Relaxed surfaces of LuOH (F-43m)

Miller indices refer to the conventional cell with roughly a = 5.2 Å. A slab's termination, or an adsorbate's site, needn't be the most stable one. Unless it was free, the lattice is the bulk crystal's, which may come from another functional.

A (110) slab (27 H, 27 Lu and 27 O atoms), relaxed in r2SCAN:
81
Lattice="3.6365 0 0 0 15.4283 0 0 0 33.4224" pbc="T T F"
H 1.818 13.95 7.501
O 1.818 1.187 7.767
Lu 0 0.087 7.861
H 0 11.493 9.263
H 0 1.221 9.522
Lu 1.818 2.619 9.496
O 0 3.768 9.506
Lu 1.818 12.928 9.546
O 0 14.139 9.521
H 1.818 9.111 10.962
Lu 0 5.094 11.242
Lu 0 0.055 11.341
O 1.818 1.274 11.3
H 1.818 3.772 11.309
O 1.818 6.271 11.328
Lu 0 10.361 11.322
O 1.818 11.65 11.282
H 1.818 14.15 11.26
Lu 1.818 7.647 12.935
O 0 9.034 12.997
H 0 11.571 13.047
H 0 1.298 13.109
Lu 1.818 2.618 13.098
O 0 3.869 13.104
H 0 6.469 13.092
Lu 1.818 12.889 13.132
O 0 14.145 13.105
Lu 0 0.035 14.927
O 1.818 1.296 14.916
H 1.818 3.883 14.903
Lu 0 5.19 14.881
O 1.818 6.461 14.877
H 1.818 9.011 14.872
Lu 0 10.242 14.884
O 1.818 11.573 14.881
H 1.818 14.156 14.911
H 0 1.307 16.711
Lu 1.818 2.625 16.711
O 0 3.889 16.711
H 0 6.449 16.711
Lu 1.818 7.711 16.711
O 0 9.004 16.711
H 0 11.557 16.711
Lu 1.818 12.846 16.711
O 0 14.138 16.711
Lu 0 0.035 18.496
O 1.818 1.296 18.507
H 1.818 3.883 18.52
Lu 0 5.19 18.541
O 1.818 6.461 18.546
Lu 0 10.242 18.539
O 1.818 11.573 18.541
H 1.818 14.156 18.511
H 1.818 9.011 18.551
H 0 1.298 20.314
Lu 1.818 2.618 20.324
O 0 3.869 20.319
H 0 6.469 20.33
Lu 1.818 12.889 20.291
O 0 14.145 20.317
O 0 9.034 20.426
H 0 11.571 20.376
Lu 1.818 7.647 20.487
Lu 0 0.055 22.081
O 1.818 1.274 22.122
H 1.818 3.772 22.113
O 1.818 6.271 22.095
Lu 0 10.361 22.1
O 1.818 11.65 22.14
Lu 0 5.094 22.18
H 1.818 14.15 22.162
H 1.818 9.111 22.461
H 0 1.221 23.901
Lu 1.818 2.619 23.927
O 0 3.768 23.916
Lu 1.818 12.928 23.877
O 0 14.139 23.902
H 0 11.493 24.159
Lu 0 0.087 25.562
O 1.818 1.187 25.655
H 1.818 13.95 25.922
